Relaxed structures: P63/mmc BaNiO3(11-20) on Fm-3m CaO(100)

1 cell of BaNiO3(11-20) on 4 of CaO(100), with [0001] along [001]; the film is strained by +0.6% and −1.4% in the plane and +0.6% along its normal. The learned potential PET-MAD placed the film on the substrate, for up to three pairs of terminations. DFT then relaxed up to 6 Å on each side of the interface, with the rest of the substrate held and the rest of the film rigid, and the same atoms of each slab alone.

The interface (16 Ba, 32 Ca, 16 Ni and 80 O atoms), relaxed in r2SCAN+rVV10:
144
Lattice="3.3892 3.3892 0 -6.7783 6.7783 0 0 0 56" pbc="T T F"
Ca -1.694 5.081 7.424
Ca 1.696 5.081 7.424
Ca -5.083 8.47 7.424
Ca -1.694 8.47 7.424
O -0.001 3.386 7.455
O -3.39 6.775 7.455
O -0.001 6.775 7.455
O -3.39 10.165 7.455
O 1.694 1.694 9.8
Ca -3.388 3.388 9.79
Ca 0.001 3.388 9.79
O -1.695 5.084 9.8
O 1.694 5.084 9.8
Ca -6.778 6.777 9.79
Ca -3.389 6.777 9.79
O -1.695 8.473 9.8
O 0 0 12.182
Ca -1.695 1.695 12.182
Ca 1.695 1.695 12.182
O -3.389 3.389 12.182
O 0 3.389 12.182
Ca -5.084 5.084 12.182
Ca -1.695 5.084 12.182
O -3.389 6.778 12.182
Ca 0 0 14.579
O -1.695 1.695 14.579
O 1.695 1.695 14.579
Ca -3.389 3.389 14.579
Ca 0 3.389 14.579
O -5.084 5.084 14.579
O -1.695 5.084 14.579
Ca -3.389 6.778 14.579
O 0 0 16.975
Ca -1.695 1.695 16.975
Ca 1.695 1.695 16.975
O -3.389 3.389 16.975
O 0 3.389 16.975
Ca -5.084 5.084 16.975
Ca -1.695 5.084 16.975
O -3.389 6.778 16.975
Ca 0 0 19.372
O -1.695 1.695 19.372
O 1.695 1.695 19.372
Ca -3.389 3.389 19.372
Ca 0 3.389 19.372
O -5.084 5.084 19.372
O -1.695 5.084 19.372
Ca -3.389 6.778 19.372
Ca -1.686 1.687 21.745
Ca 1.686 1.703 21.745
O -0.021 3.409 21.738
O -3.37 10.147 21.738
Ca -1.682 5.068 21.79
O -3.36 6.745 21.819
O -0.034 6.809 21.819
Ca -1.711 8.486 21.79
O 1.652 5.124 23.98
O -5.044 8.432 23.98
Ca -0.059 0.066 24.188
Ca 0.065 3.332 24.187
Ca 0.034 6.735 24.158
Ca -3.433 6.813 24.159
O -1.711 5.091 24.423
O -1.689 8.458 24.424
O 0.136 2.861 26.428
O 2.856 3.53 26.428
Ba -1.389 4.617 27.529
Ba -2.167 8.783 27.529
Ni -0.203 1.504 27.599
Ni 1.5 3.192 27.599
O 1.318 5.062 27.621
O -5.111 8.102 27.622
O 0.133 2.872 28.857
O 2.867 3.528 28.857
O -3.721 3.761 29.012
O -3.023 6.452 29.012
O -1.515 4.944 30.285
Ni -3.374 5.105 30.273
O -5.229 5.269 30.285
Ni -1.679 6.799 30.273
Ba 1.33 5.266 30.353
Ba -4.908 8.114 30.353
O -3.725 3.766 31.522
O -3.018 6.448 31.522
O 0.248 2.949 31.915
O 2.948 3.647 31.914
Ni -0.096 1.603 33.166
Ni 1.599 3.298 33.166
Ba -1.509 4.71 33.165
O 1.43 5.154 33.164
O -5.012 8.22 33.167
Ba -2.074 8.664 33.166
O 0.249 2.951 34.417
O 2.948 3.647 34.417
O -3.141 6.338 34.739
O -0.442 7.036 34.739
O -1.622 4.831 35.992
Ni -3.486 4.993 35.99
Ba 1.315 5.275 35.99
Ni -1.79 6.687 35.99
Ba -4.898 8.1 35.99
O -1.96 8.543 35.989
O -3.14 6.34 37.242
O -0.441 7.036 37.241
O 0.248 2.949 37.564
O 2.948 3.647 37.563
Ni -0.096 1.603 38.815
Ni 1.599 3.298 38.815
Ba -1.509 4.71 38.814
O 1.43 5.154 38.813
O -5.012 8.22 38.817
Ba -2.074 8.664 38.815
O 0.249 2.951 40.066
O 2.948 3.647 40.066
O -3.141 6.338 40.389
O -0.442 7.036 40.388
O -1.622 4.831 41.641
Ni -3.486 4.993 41.639
Ba 1.315 5.275 41.639
Ni -1.79 6.687 41.639
Ba -4.898 8.1 41.639
O -1.96 8.543 41.638
O -3.14 6.34 42.891
O -0.441 7.036 42.89
O 0.257 2.949 43.319
O 2.944 3.652 43.319
Ba -1.539 4.73 44.445
Ba -2.049 8.638 44.447
Ni -0.095 1.606 44.571
Ni 1.6 3.3 44.57
O 1.431 5.165 44.551
O -5.007 8.214 44.555
O 0.251 2.955 45.843
O 2.949 3.645 45.843
O -3.164 6.356 45.98
O -0.429 7.01 45.978
O -1.612 4.802 47.235
Ba 1.137 5.435 47.198
Ba -4.726 7.936 47.195
O -1.981 8.561 47.232
Ni -3.492 4.987 47.277
Ni -1.797 6.682 47.278
O -3.146 6.335 48.452
O -0.449 7.029 48.453

The strained slab of P63/mmc BaNiO3(11-20) alone (16 Ba, 16 Ni and 48 O atoms), relaxed in r2SCAN+rVV10:
80
Lattice="3.3892 3.3892 0 -6.7783 6.7783 0 0 0 35.84" pbc="T T F"
O 0.218 2.911 6.901
O 2.902 3.617 6.901
Ni -0.136 1.571 8.074
Ni 1.561 3.262 8.074
Ba -1.337 4.542 8.135
O 1.378 5.138 8.107
O -5.039 8.165 8.107
Ba -2.247 8.839 8.135
O 0.189 2.939 9.373
O 2.929 3.587 9.373
O -3.724 3.764 9.533
O -3.024 6.453 9.533
O -1.517 4.944 10.809
Ni -3.377 5.107 10.795
O -5.232 5.271 10.809
Ni -1.68 6.8 10.795
Ba 1.352 5.255 10.855
Ba -4.923 8.139 10.855
O -3.725 3.766 12.04
O -3.022 6.452 12.04
O 0.252 2.957 12.434
O 2.952 3.655 12.433
Ni -0.092 1.612 13.685
Ni 1.604 3.306 13.684
Ba -1.504 4.719 13.684
O 1.434 5.163 13.683
O -5.007 8.228 13.686
Ba -2.069 8.672 13.684
O 0.254 2.959 14.936
O 2.953 3.655 14.936
O -3.137 6.347 15.258
O -0.437 7.045 15.257
O -1.618 4.839 16.511
Ni -3.481 5.001 16.509
Ba 1.32 5.283 16.509
Ni -1.786 6.695 16.509
Ba -4.893 8.108 16.509
O -1.955 8.552 16.508
O -3.135 6.348 17.761
O -0.437 7.045 17.76
O 0.252 2.957 18.083
O 2.952 3.655 18.082
Ni -0.092 1.612 19.334
Ni 1.604 3.306 19.334
Ba -1.504 4.719 19.333
O 1.434 5.163 19.332
O -5.007 8.228 19.335
Ba -2.069 8.672 19.333
O 0.254 2.959 20.585
O 2.953 3.655 20.585
O -3.137 6.347 20.907
O -0.437 7.045 20.906
O -1.618 4.839 22.16
Ni -3.481 5.001 22.158
Ba 1.32 5.283 22.158
Ni -1.786 6.695 22.158
Ba -4.893 8.108 22.158
O -1.955 8.552 22.157
O -3.135 6.348 23.41
O -0.437 7.045 23.409
O 0.261 2.957 23.837
O 2.948 3.66 23.837
Ba -1.535 4.738 24.964
Ba -2.045 8.647 24.966
Ni -0.09 1.614 25.089
Ni 1.605 3.308 25.088
O 1.435 5.173 25.07
O -5.003 8.222 25.074
O 0.256 2.964 26.361
O 2.953 3.653 26.362
O -3.159 6.364 26.499
O -0.425 7.018 26.496
Ba 1.141 5.444 27.717
Ba -4.721 7.944 27.713
O -1.608 4.811 27.754
Ni -3.487 4.996 27.796
Ni -1.792 6.691 27.797
O -1.977 8.57 27.751
O -3.141 6.344 28.971
O -0.444 7.037 28.971
